Relaxed surfaces of Sc5Te8 (C2/m)

Miller indices refer to the conventional cell with roughly a = 13.7 Å, b = 8.2 Å, c = 9.8 Å, beta = 133.7°. A slab's termination, or an adsorbate's site, needn't be the most stable one. Unless it was free, the lattice is the bulk crystal's, which may come from another functional.

A (20-1) slab with Te12 beyond the crystal's formula (20 Sc and 44 Te atoms), relaxed in r2SCAN+rVV10:
64
Lattice="8.1984 0 0 0 14.111 0 0 0 31.9705" pbc="T T F"
Te 0 8.426 6.76
Te 4.099 8.411 7.129
Te 2.169 6.373 7.301
Te 6.029 6.373 7.301
Te 4.099 4.291 8.329
Te 0 4.118 8.446
Sc 0 7.018 9.2
Te 2.073 1.215 10.817
Te 6.125 1.215 10.817
Te 2.001 8.332 10.825
Te 6.197 8.332 10.825
Te 0 11.784 10.819
Te 4.099 11.769 10.916
Te 4.099 4.729 11.043
Te 0 4.665 11.142
Sc 0 0.026 12.423
Sc 4.099 0.036 12.524
Sc 4.099 7.262 12.471
Sc 1.995 10.687 12.579
Sc 6.204 10.687 12.579
Sc 2.149 3.303 12.71
Sc 6.05 3.303 12.71
Sc 0 7.357 12.749
Te 2.089 5.897 14.184
Te 6.11 5.897 14.184
Te 0 2.36 14.341
Te 4.099 9.46 14.315
Te 2.039 12.998 14.29
Te 6.159 12.998 14.29
Te 4.099 2.271 14.427
Te 0 9.566 14.392
Sc 0 0 15.985
Sc 4.099 7.056 15.985
Te 4.099 11.84 17.543
Te 0 4.545 17.578
Te 0 11.751 17.63
Te 2.039 1.113 17.681
Te 6.159 1.113 17.681
Te 4.099 4.651 17.655
Te 2.089 8.214 17.787
Te 6.11 8.214 17.787
Sc 0 6.754 19.221
Sc 2.149 10.809 19.261
Sc 6.05 10.809 19.261
Sc 1.995 3.424 19.391
Sc 6.204 3.424 19.391
Sc 4.099 14.075 19.447
Sc 4.099 6.849 19.499
Sc 0 14.085 19.548
Te 0 9.447 20.829
Te 4.099 9.382 20.928
Te 4.099 2.342 21.054
Te 2.001 5.779 21.146
Te 6.197 5.779 21.146
Te 0 2.327 21.151
Te 2.073 12.896 21.153
Te 6.125 12.896 21.153
Sc 0 7.093 22.77
Te 0 9.993 23.525
Te 4.099 9.82 23.641
Te 2.169 7.738 24.669
Te 6.029 7.738 24.669
Te 4.099 5.7 24.841
Te 0 5.686 25.211

A (20-1) slab with Te12 beyond the crystal's formula (20 Sc and 44 Te atoms), relaxed in r2SCAN+rVV10:
64
Lattice="8.1599 0 0 -0.0772 14.1776 0 0 0 31.9705" pbc="T T F"
Te 7.126 3.354 6.771
Te 3.377 3.506 7.27
Te 5.395 1.163 7.439
Te 1.436 1.479 7.599
Te 2.852 13.409 8.336
Te 6.976 13.153 8.356
Sc 5.677 3.506 9.212
Te 7.968 2.47 10.806
Te 1.935 5.907 10.762
Te 6.032 5.891 10.761
Te 4.056 9.453 10.757
Te -0.009 9.444 10.858
Te 1.997 13.032 10.986
Te 6.058 13.01 10.951
Te 3.93 2.365 11.09
Sc 3.948 7.103 12.395
Sc 8.145 0.208 12.525
Sc -0.036 7.059 12.496
Sc 2.1 10.521 12.53
Sc 6.079 10.499 12.521
Sc 1.833 3.726 12.586
Sc 6.073 3.645 12.733
Sc 4.063 0.034 12.75
Te 0.016 11.9 14.127
Te 6.056 8.216 14.249
Te 4.122 11.804 14.213
Te 1.99 1.292 14.306
Te 3.951 4.795 14.292
Te 8.061 4.826 14.346
Te 1.966 8.265 14.294
Te 6.127 1.217 14.363
Sc 4.015 7.147 15.952
Sc -0.05 14.119 16.018
Te 4.14 2.263 17.625
Te 6.074 5.872 17.608
Te 0.09 2.294 17.679
Te 2.051 5.797 17.665
Te 1.998 13.001 17.676
Te 6.068 13.05 17.721
Te 3.948 9.367 17.843
Te 8.002 9.463 17.757
Sc 6.128 3.443 19.238
Sc -0.022 7.055 19.22
Sc 2.209 3.363 19.384
Sc 4.056 6.881 19.445
Sc 1.864 10.745 19.44
Sc 6.046 10.768 19.45
Sc 4.078 0.03 19.474
Sc 0.016 14.163 19.575
Te 0.112 4.724 20.881
Te 1.967 8.235 20.984
Te 6.066 8.256 21.02
Te 3.973 11.823 21.113
Te 2.107 1.182 21.208
Te 6.17 1.198 21.209
Te 4.234 4.619 21.165
Te 8.068 11.814 21.213
Sc 6.524 3.582 22.758
Te 1.112 7.857 23.635
Te 5.148 8.113 23.615
Te 2.605 5.61 24.371
Te 6.806 5.926 24.531
Te 0.664 3.583 24.7
Te 5.075 3.734 25.199

A (20-1) slab with Te8 beyond the crystal's formula (20 Sc and 40 Te atoms), relaxed in r2SCAN+rVV10:
60
Lattice="8.1599 0 0 -0.0772 14.1776 0 0 0 31.9705" pbc="T T F"
Te 2.448 11.594 6.644
Te 0.15 10.224 6.979
Te 2.18 8.206 7.38
Te 1.752 5.693 8.316
Sc 1.921 10.566 9.277
Te -0.003 2.368 10.774
Te 6.131 5.923 10.783
Te 4.061 9.518 10.823
Te 1.992 12.963 10.821
Te 6.044 13.004 10.785
Te 4.078 2.352 10.881
Te -0.041 9.454 11.009
Te 1.987 5.91 11.052
Sc 8.124 0.028 12.423
Sc 6.161 3.578 12.499
Sc 4.211 7.141 12.467
Sc 4.071 14.153 12.534
Sc 1.978 3.397 12.571
Sc 6.02 10.796 12.6
Sc 7.989 7.031 12.66
Sc 2.067 10.679 12.737
Te 4.042 4.76 14.202
Te 2.037 8.189 14.224
Te 2.052 1.101 14.279
Te 6.144 1.225 14.286
Te 0.019 4.693 14.282
Te 6.065 8.371 14.326
Te -0.051 11.867 14.301
Te 4.043 11.882 14.347
Sc 8.144 0.042 15.975
Sc 4.057 7.047 15.995
Te 8.081 9.385 17.624
Te 6.059 12.895 17.645
Te 4.022 2.396 17.688
Te 6.057 5.864 17.684
Te 1.989 5.988 17.692
Te 4.015 9.399 17.669
Te 1.927 13.078 17.747
Te -0.001 2.329 17.768
Sc 1.897 10.588 19.233
Sc 4.213 0.058 19.31
Sc 2.063 3.692 19.399
Sc 8.053 7.114 19.437
Sc 6.104 10.47 19.37
Sc 6.04 3.511 19.471
Sc 4.077 7.06 19.548
Sc 7.913 14.126 19.503
Te 2.054 1.179 20.918
Te 4.005 11.812 20.962
Te 8.123 4.736 21.09
Te 1.972 8.304 21.15
Te 8.063 11.748 21.148
Te 6.07 1.166 21.187
Te 4.044 4.721 21.197
Te 6.08 8.262 21.185
Sc 2.044 10.7 22.693
Te 2.29 1.396 23.654
Te 1.784 13.061 24.59
Te 3.814 11.043 24.991
Te 1.516 9.672 25.326

A (20-1) slab with Te10 beyond the crystal's formula (20 Sc and 42 Te atoms), relaxed in r2SCAN+rVV10:
62
Lattice="8.1984 0 0 0 14.111 0 0 0 31.9705" pbc="T T F"
Te 0 8.133 6.714
Te 2.058 6.002 7.302
Te 6.14 6.002 7.302
Te 4.099 3.843 8.334
Te 4.099 7.651 8.361
Sc 0 6.898 9.252
Te 2.067 1.168 10.82
Te 6.131 1.168 10.82
Te 1.97 8.319 10.819
Te 6.229 8.319 10.819
Te 0 11.783 10.822
Te 4.099 11.768 10.925
Te 4.099 4.62 10.959
Te 0 4.656 10.98
Sc 0 0.009 12.448
Sc 4.099 7.173 12.44
Sc 4.099 0.047 12.546
Sc 2.066 3.349 12.633
Sc 6.133 3.349 12.633
Sc 1.985 10.678 12.582
Sc 6.214 10.678 12.582
Sc 0 7.112 12.726
Te 2.128 5.866 14.212
Te 6.07 5.866 14.212
Te 0 2.348 14.345
Te 4.099 2.33 14.347
Te 0 9.445 14.306
Te 4.099 9.412 14.251
Te 2.048 12.98 14.306
Te 6.15 12.98 14.306
Sc 0 0 15.985
Sc 4.099 7.056 15.985
Te 0 11.763 17.625
Te 4.099 11.781 17.623
Te 2.048 1.131 17.664
Te 6.15 1.131 17.664
Te 0 4.666 17.664
Te 4.099 4.699 17.72
Te 2.128 8.245 17.759
Te 6.07 8.245 17.759
Sc 0 6.999 19.245
Sc 2.066 10.762 19.338
Sc 6.133 10.762 19.338
Sc 1.985 3.433 19.388
Sc 6.214 3.433 19.388
Sc 4.099 14.064 19.424
Sc 4.099 6.938 19.53
Sc 0 14.102 19.522
Te 4.099 2.343 21.046
Te 0 9.455 20.99
Te 4.099 9.491 21.011
Te 0 2.328 21.149
Te 1.97 5.792 21.152
Te 6.229 5.792 21.152
Te 2.067 12.943 21.15
Te 6.131 12.943 21.15
Sc 0 7.213 22.718
Te 4.099 6.46 23.609
Te 4.099 10.268 23.637
Te 2.058 8.109 24.669
Te 6.14 8.109 24.669
Te 0 5.978 25.256

A (20-1) slab with Sc3Te14 beyond the crystal's formula (18 Sc and 38 Te atoms), relaxed in r2SCAN+rVV10:
56
Lattice="8.1599 0 0 -0.0772 14.1776 0 0 0 31.9705" pbc="T T F"
Te 5.891 8.162 7.622
Te 5.676 5.555 8.301
Te 3.53 9.287 8.319
Te 8.064 2.334 10.829
Te 1.929 5.856 10.763
Te 1.934 12.959 10.827
Te 5.993 12.975 10.805
Te 4.003 2.3 10.914
Te -0.047 9.48 10.89
Te 6.058 5.825 11.023
Te 3.98 9.454 11.036
Sc 8.041 14.155 12.442
Sc 1.9 3.539 12.526
Sc 3.83 6.942 12.508
Sc 0.056 7.106 12.539
Sc 3.956 14.074 12.548
Sc 6.072 3.369 12.615
Sc 1.89 10.733 12.626
Sc 6.124 10.737 12.562
Te 5.981 8.212 14.119
Te 8.032 4.759 14.235
Te 6.052 1.07 14.348
Te 1.992 1.168 14.277
Te 3.991 4.659 14.308
Te 1.98 8.295 14.328
Te 4.019 11.73 14.281
Te 8.056 11.845 14.376
Sc 8.158 0.048 15.988
Sc 4.043 7.041 15.982
Te 6.15 6.019 17.623
Te 4.068 9.421 17.594
Te 1.984 12.971 17.642
Te 4.169 2.329 17.735
Te 0.05 2.43 17.663
Te 2.05 5.921 17.693
Te 8.105 9.536 17.69
Te 6.143 13.054 17.851
Sc 2.074 10.534 19.345
Sc 2.141 3.55 19.445
Sc 6.129 3.72 19.355
Sc 0.008 7.193 19.422
Sc 6 10.53 19.408
Sc 3.908 14.161 19.432
Sc 0.212 0.147 19.463
Sc 4.083 7.112 19.528
Te 6.143 1.264 20.948
Te -0.016 11.813 20.935
Te 0.038 4.789 21.056
Te 4.137 4.755 21.142
Te 2.031 8.307 21.144
Te 4.011 11.786 21.08
Te 2.113 1.233 21.208
Te 6.131 8.291 21.166
Te 6.525 1.534 23.669
Te 0.434 11.98 23.651
Te 6.233 13.105 24.348

A (20-1) slab with Sc4Te8 beyond the crystal's formula (9 Sc and 16 Te atoms), relaxed in r2SCAN+rVV10:
25
Lattice="8.1599 0 0 -4.0414 7.0888 0 0 0 25.202" pbc="T T F"
Te 0.022 2.387 7.532
Te -1.979 5.89 7.53
Te 2.055 5.888 7.532
Te 4.099 2.36 7.595
Sc -4.039 7.088 9.11
Sc -1.979 3.567 9.226
Sc 2.024 3.565 9.229
Sc 0.04 7.041 9.226
Te 6.127 1.181 10.949
Te 2.041 1.177 10.952
Te 0.025 4.726 10.992
Te 4.107 4.733 10.952
Sc 0 0 12.601
Te 0.012 2.356 14.25
Te 4.093 2.363 14.21
Te 2.077 5.912 14.25
Te -2.009 5.908 14.253
Sc 4.079 0.048 15.976
Sc 2.094 3.524 15.973
Sc 6.097 3.522 15.976
Sc 8.158 0.001 16.092
Te 0.02 4.729 17.607
Te 2.063 1.201 17.67
Te 6.097 1.198 17.672
Te 4.097 4.702 17.67

A (20-1) slab with Te8 beyond the crystal's formula (20 Sc and 40 Te atoms), relaxed in r2SCAN+rVV10:
60
Lattice="8.1599 0 0 -0.0772 14.1776 0 0 0 31.9705" pbc="T T F"
Te 0.151 9.963 6.973
Te 3.779 9.972 6.992
Te 1.961 7.99 7.857
Te 6.045 9.655 8.709
Sc 1.937 10.536 9.309
Te 8.126 2.296 10.784
Te 1.98 5.823 10.764
Te 6.101 5.829 10.762
Te 1.973 12.936 10.807
Te 4.067 2.286 10.882
Te 6.01 12.956 10.897
Te 3.985 9.436 10.993
Te 8.102 9.431 11.061
Sc 4.057 6.888 12.431
Sc 8.103 0.014 12.476
Sc 1.968 3.479 12.494
Sc 6.14 3.514 12.503
Sc 8.104 6.852 12.557
Sc 4.04 14.15 12.593
Sc 2.021 10.749 12.833
Sc 5.986 10.772 12.756
Te 2.007 8.186 14.201
Te 6.061 8.202 14.215
Te 2.013 1.152 14.273
Te 6.121 1.199 14.323
Te -0.012 4.621 14.29
Te 4.037 4.642 14.269
Te 4.003 11.885 14.434
Te 8.077 11.861 14.39
Sc 4.05 7.011 15.93
Sc 8.151 0.078 16.04
Te -0.038 9.382 17.536
Te 6.08 5.89 17.647
Te 4.047 9.406 17.581
Te 0.004 2.447 17.701
Te 4.053 2.468 17.681
Te 2.028 5.937 17.698
Te 1.957 13.081 17.77
Te 6.063 13.064 17.756
Sc 1.943 10.517 19.137
Sc 6.138 10.494 19.214
Sc 4.097 0.237 19.413
Sc 8.085 7.117 19.378
Sc 8.144 0.2 19.54
Sc 2.073 3.61 19.476
Sc 6.061 3.574 19.468
Sc 4.098 7.075 19.494
Te 4.022 11.835 20.909
Te -0.021 11.83 20.977
Te -0.026 4.803 21.089
Te 6.114 8.31 21.074
Te 2.061 1.266 21.207
Te 6.101 1.26 21.208
Te 4.075 4.793 21.186
Te 1.991 8.331 21.163
Sc 2.027 10.731 22.662
Te 6.079 11.611 23.261
Te 2.003 13.277 24.114
Te 0.185 11.295 24.979
Te 3.813 11.303 24.998

A (20-1) slab with Te10 beyond the crystal's formula (20 Sc and 42 Te atoms), relaxed in r2SCAN+rVV10:
62
Lattice="8.1984 0 0 0 14.111 0 0 0 31.9705" pbc="T T F"
Te 0 8.07 6.711
Te 0 3.986 6.912
Te 1.985 5.914 7.328
Te 6.213 5.914 7.328
Te 4.099 3.861 8.396
Sc 0 6.929 9.308
Te 2.067 1.202 10.813
Te 6.132 1.202 10.813
Te 2.014 8.297 10.795
Te 6.184 8.297 10.795
Te 0 11.782 10.813
Te 4.099 11.782 10.92
Te 0 4.691 11.025
Te 4.099 4.659 11.026
Sc 0 0.017 12.432
Sc 4.099 0.061 12.536
Sc 4.099 7.227 12.467
Sc 1.987 10.664 12.563
Sc 6.211 10.664 12.563
Sc 2.056 3.361 12.656
Sc 6.142 3.361 12.656
Sc 0 7.182 12.722
Te 2.121 5.887 14.213
Te 6.077 5.887 14.213
Te 4.099 9.447 14.279
Te 0 9.486 14.327
Te 2.044 12.985 14.287
Te 6.155 12.985 14.287
Te 0 2.348 14.357
Te 4.099 2.334 14.353
Sc 0 0 15.985
Sc 4.099 7.056 15.985
Te 0 4.625 17.644
Te 0 11.763 17.614
Te 4.099 11.777 17.617
Te 2.044 1.126 17.683
Te 6.155 1.126 17.683
Te 4.099 4.664 17.691
Te 2.121 8.224 17.757
Te 6.077 8.224 17.757
Sc 0 6.93 19.248
Sc 2.056 10.75 19.314
Sc 6.142 10.75 19.314
Sc 1.987 3.447 19.408
Sc 6.211 3.447 19.408
Sc 4.099 14.05 19.434
Sc 4.099 6.884 19.503
Sc 0 14.094 19.539
Te 0 9.42 20.946
Te 4.099 9.452 20.945
Te 4.099 2.329 21.05
Te 0 2.329 21.157
Te 2.014 5.814 21.175
Te 6.184 5.814 21.175
Te 2.067 12.909 21.158
Te 6.132 12.909 21.158
Sc 0 7.182 22.663
Te 4.099 10.25 23.574
Te 1.985 8.197 24.643
Te 6.213 8.197 24.643
Te 0 10.125 25.058
Te 0 6.041 25.259

A (20-1) slab with Sc3Te12 beyond the crystal's formula (18 Sc and 36 Te atoms), relaxed in r2SCAN+rVV10:
54
Lattice="8.1599 0 0 -0.0772 14.1776 0 0 0 31.9705" pbc="T T F"
Te 5.108 12.675 8.375
Te 2.721 13.867 8.477
Te -0.005 2.532 10.74
Te 1.991 5.969 10.831
Te 6.111 5.962 10.831
Te 4.036 9.452 10.81
Te 8.097 9.449 10.917
Te 4.074 2.429 10.971
Te 1.94 13.01 11.015
Te 5.963 13.046 11.016
Sc 0.001 0.349 12.462
Sc 1.977 3.673 12.543
Sc 6.163 3.666 12.549
Sc 4.051 7.103 12.459
Sc -0.037 7.066 12.569
Sc 2.065 10.496 12.572
Sc 5.99 10.543 12.59
Sc 4.034 0.136 12.725
Te -0.042 11.991 14.038
Te 1.99 1.332 14.345
Te 6.131 1.291 14.318
Te -0.019 4.781 14.333
Te 4.067 4.77 14.295
Te 4.005 11.855 14.255
Te 2.002 8.246 14.355
Te 6.084 8.262 14.353
Sc 4.052 7.093 15.984
Sc 8.072 14.173 15.986
Te 4.06 2.307 17.637
Te 2.051 5.756 17.626
Te 1.963 13.02 17.616
Te 6.04 13.004 17.618
Te 8.134 2.319 17.676
Te 6.07 5.797 17.653
Te -0.041 9.411 17.715
Te 4.006 9.276 17.932
Sc 0.008 6.953 19.246
Sc 4.078 0.023 19.401
Sc 2.065 3.416 19.428
Sc 6.039 3.423 19.421
Sc 6.134 10.724 19.38
Sc 1.899 10.771 19.399
Sc 4.041 6.74 19.509
Sc 8.073 14.163 19.511
Te 8.127 4.66 20.999
Te 6.161 8.22 20.954
Te 2.025 8.256 20.955
Te 2.05 1.119 21.139
Te 6.091 1.127 21.139
Te 4.027 11.817 21.053
Te 4.047 4.557 21.23
Te 8.088 11.814 21.16
Te 1.243 7.399 23.493
Te 7.016 8.591 23.596

A (20-1) slab with Sc3Te16 beyond the crystal's formula (18 Sc and 40 Te atoms), relaxed in r2SCAN+rVV10:
58
Lattice="8.1599 0 0 -0.0772 14.1776 0 0 0 31.9705" pbc="T T F"
Te 0.458 6.646 7.265
Te 1.105 9.34 7.401
Te 3.66 9.267 8.172
Te 6.142 6.505 8.263
Te 8.112 2.343 10.817
Te 1.97 5.885 10.831
Te 1.92 12.96 10.81
Te 5.982 12.976 10.803
Te 4.025 2.315 10.909
Te 6.149 5.887 11.007
Te 8.044 9.443 10.982
Te 3.923 9.456 10.973
Sc 8.037 14.157 12.429
Sc 1.94 3.537 12.54
Sc 3.912 6.998 12.525
Sc 3.944 14.086 12.53
Sc 6.117 3.376 12.582
Sc 0.063 7.088 12.636
Sc 1.874 10.733 12.604
Sc 6.052 10.745 12.584
Te 6.003 8.259 14.194
Te 6.052 1.089 14.321
Te 1.995 1.166 14.282
Te 4.054 4.681 14.273
Te 8.067 4.717 14.268
Te 2.023 8.318 14.344
Te 3.973 11.765 14.291
Te 8.034 11.849 14.355
Sc 8.143 0.045 15.97
Sc 4.058 7.044 16
Te 6.149 6 17.649
Te 4.09 9.417 17.616
Te 1.941 12.949 17.626
Te -0.013 2.407 17.697
Te 4.134 2.372 17.702
Te 2.046 5.923 17.688
Te -0.009 9.501 17.68
Te 6.122 13.008 17.776
Sc 3.979 0.001 19.335
Sc 0.129 0.091 19.445
Sc 2.101 3.552 19.431
Sc 6.084 3.713 19.388
Sc 0.02 7.181 19.44
Sc 2.09 10.534 19.366
Sc 6.072 10.522 19.386
Sc 4.087 7.11 19.541
Te 6.052 1.202 20.964
Te 0.042 11.811 20.997
Te 4.08 11.824 20.988
Te 2.071 1.204 21.139
Te 0.016 4.774 21.062
Te 4.09 4.745 21.154
Te 2.044 8.307 21.161
Te 6.142 8.291 21.168
Te 6.059 0.584 23.707
Te 0.304 11.999 23.798
Te 2.859 11.926 24.569
Te 3.583 0.443 24.705

A (20-1) slab with Sc3Te18 beyond the crystal's formula (18 Sc and 42 Te atoms), relaxed in r2SCAN+rVV10:
60
Lattice="8.1599 0 0 -0.0772 14.1776 0 0 0 31.9705" pbc="T T F"
Te 3.906 12.765 7.187
Te 2.338 1.333 7.582
Te 6.162 13.55 8.231
Te 0.063 2.838 8.368
Te 4.334 2.901 8.528
Te 6.122 5.847 10.821
Te 2.011 5.854 10.84
Te 4.053 9.387 10.791
Te 2.024 12.904 10.752
Te -0.027 9.376 10.885
Te 6.045 12.921 10.95
Te -0.009 2.352 11.058
Te 4.098 2.348 11.21
Sc 4.059 7.056 12.442
Sc -0.001 7.022 12.545
Sc 2.054 10.566 12.509
Sc 0.096 13.987 12.476
Sc 6.047 10.42 12.557
Sc 3.904 13.93 12.637
Sc 1.974 3.769 12.729
Sc 6.18 3.766 12.734
Te 6.189 1.11 14.107
Te 2.044 1.194 14.231
Te 6.111 8.183 14.33
Te 2.033 8.256 14.304
Te -0.055 11.735 14.257
Te 4.09 11.688 14.284
Te -0.004 4.791 14.441
Te 4.076 4.761 14.407
Sc 4.045 7.154 16.013
Sc 8.08 14.112 15.958
Te 4.046 2.298 17.529
Te 8.125 2.327 17.564
Te 6.013 13.083 17.64
Te 1.998 5.895 17.74
Te 4.019 9.532 17.713
Te 8.034 9.579 17.687
Te 1.932 13.01 17.666
Te 6.012 5.978 17.863
Sc 2.068 3.32 19.241
Sc 6.021 3.322 19.237
Sc 0.061 7.336 19.333
Sc 4.042 0.067 19.426
Sc 6.077 10.846 19.414
Sc 8.143 0.033 19.529
Sc 3.868 7.279 19.495
Sc 1.91 10.701 19.462
Te 8.103 4.741 20.76
Te 4.05 4.736 20.912
Te 6.079 8.346 21.02
Te 2.03 1.235 21.13
Te 6.079 1.242 21.15
Te 3.992 11.89 21.085
Te 1.94 8.362 21.218
Te 8.071 11.88 21.179
Te 7.867 4.188 23.442
Te 3.978 4.251 23.602
Te 5.962 7.716 23.739
Te 1.703 5.756 24.388
Te 0.058 8.501 24.783

A (20-1) slab with Sc3Te18 beyond the crystal's formula (18 Sc and 42 Te atoms), relaxed in r2SCAN+rVV10:
60
Lattice="8.1984 0 0 0 14.111 0 0 0 31.9705" pbc="T T F"
Te 0 7.974 6.667
Te 1.925 6.034 7.356
Te 6.274 6.034 7.356
Te 0 4.306 8.316
Te 4.099 3.849 8.459
Te 2.015 8.354 10.81
Te 6.183 8.354 10.81
Te 2.069 1.224 10.855
Te 6.129 1.224 10.855
Te 0 11.792 10.866
Te 4.099 11.802 10.935
Te 4.099 4.708 11.052
Te 0 4.743 11.227
Sc 4.099 7.323 12.439
Sc 0 0.036 12.459
Sc 4.099 0.063 12.562
Sc 0 7.339 12.595
Sc 2.012 10.63 12.581
Sc 6.187 10.63 12.581
Sc 2.114 3.363 12.725
Sc 6.084 3.363 12.725
Te 2.09 5.94 14.191
Te 6.109 5.94 14.191
Te 2.041 12.989 14.297
Te 6.157 12.989 14.297
Te 4.099 2.296 14.439
Te 0 2.367 14.384
Te 0 9.535 14.378
Te 4.099 9.483 14.363
Sc 0 0 15.985
Sc 4.099 7.056 15.985
Te 4.099 11.815 17.531
Te 0 4.576 17.593
Te 4.099 4.628 17.607
Te 0 11.744 17.586
Te 2.041 1.122 17.673
Te 6.157 1.122 17.673
Te 2.09 8.171 17.78
Te 6.109 8.171 17.78
Sc 2.114 10.748 19.245
Sc 6.084 10.748 19.245
Sc 2.012 3.481 19.39
Sc 6.187 3.481 19.39
Sc 0 6.772 19.375
Sc 4.099 14.048 19.409
Sc 4.099 6.788 19.532
Sc 0 14.075 19.511
Te 0 9.368 20.743
Te 4.099 9.403 20.919
Te 4.099 2.309 21.036
Te 0 2.319 21.105
Te 2.069 12.887 21.116
Te 6.129 12.887 21.116
Te 2.015 5.757 21.16
Te 6.183 5.757 21.16
Te 4.099 10.262 23.511
Te 0 9.805 23.654
Te 1.925 8.077 24.615
Te 6.274 8.077 24.615
Te 0 6.137 25.303
